Relaxed point defects in Bi3Rh3O11 (Pn-3)

Each is one defect in a periodic cell, named by the atoms that it adds and removes. Nearby atoms may have rearranged, and its site needn't be the most stable one. Unless it was free, the lattice is the bulk crystal's, which may come from another functional.

One O vacancy (Bi12O43Rh12, net moment 0.6 μB), relaxed in r2SCAN:
67
Lattice="9.3173 0 0 0 9.3173 0 0 0 9.3173" pbc="T T T"
O 3.886 6.927 0.343
O 0.734 7.02 0.364
O 7.02 0.364 0.734
Rh 7.058 2.338 0.842
O 6.948 4.311 0.759
O 6.971 6.994 1.013
Bi 1.207 4.018 1.144
Bi 4.018 1.144 1.207
O 3.272 3.267 1.381
O 5.608 2.294 2.267
O 8.308 2.287 2.312
O 5.015 5.447 2.274
Rh 6.972 5.53 2.319
O 2.267 5.608 2.294
Rh 3.773 7.011 2.3
Rh 0.842 7.058 2.338
O 2.312 8.308 2.287
Rh 7.001 8.455 2.314
O 8.949 8.6 2.263
O 8.946 5.466 2.385
O 5.009 8.562 2.387
O 3.267 1.381 3.272
O 1.381 3.272 3.267
Bi 3.598 3.598 3.598
O 7.011 7 3.66
Rh 7.011 2.3 3.773
O 6.927 0.343 3.886
O 7.039 4.277 3.861
Bi 1.144 1.207 4.018
O 0.759 6.948 4.311
O 3.861 7.039 4.277
Bi 9.295 4.69 4.658
Bi 4.658 9.295 4.69
O 5.447 2.274 5.015
O 8.562 2.387 5.009
O 2.274 5.015 5.447
Rh 2.319 6.972 5.53
O 2.385 8.946 5.466
O 2.294 2.267 5.608
Bi 8.19 8.195 5.644
Bi 5.699 5.699 5.699
O 7.916 6.012 6.007
O 6.007 7.916 6.012
O 4.311 0.759 6.948
O 0.343 3.886 6.927
O 0.364 0.734 7.02
O 6.994 1.013 6.971
Rh 5.53 2.319 6.972
Rh 8.455 2.314 7.001
O 7 3.66 7.011
Rh 2.3 3.773 7.011
O 4.277 3.861 7.039
O 1.013 6.971 6.994
O 3.66 7.011 7
Rh 2.338 0.842 7.058
O 6.012 6.007 7.916
O 7.932 7.932 7.932
Bi 8.195 5.644 8.19
Bi 5.644 8.19 8.195
O 2.287 2.312 8.308
Rh 2.314 7.001 8.455
O 2.387 5.009 8.562
O 2.263 8.949 8.6
O 8.6 2.263 8.949
O 5.466 2.385 8.946
Bi 9.198 9.198 9.198
Bi 4.69 4.658 9.295
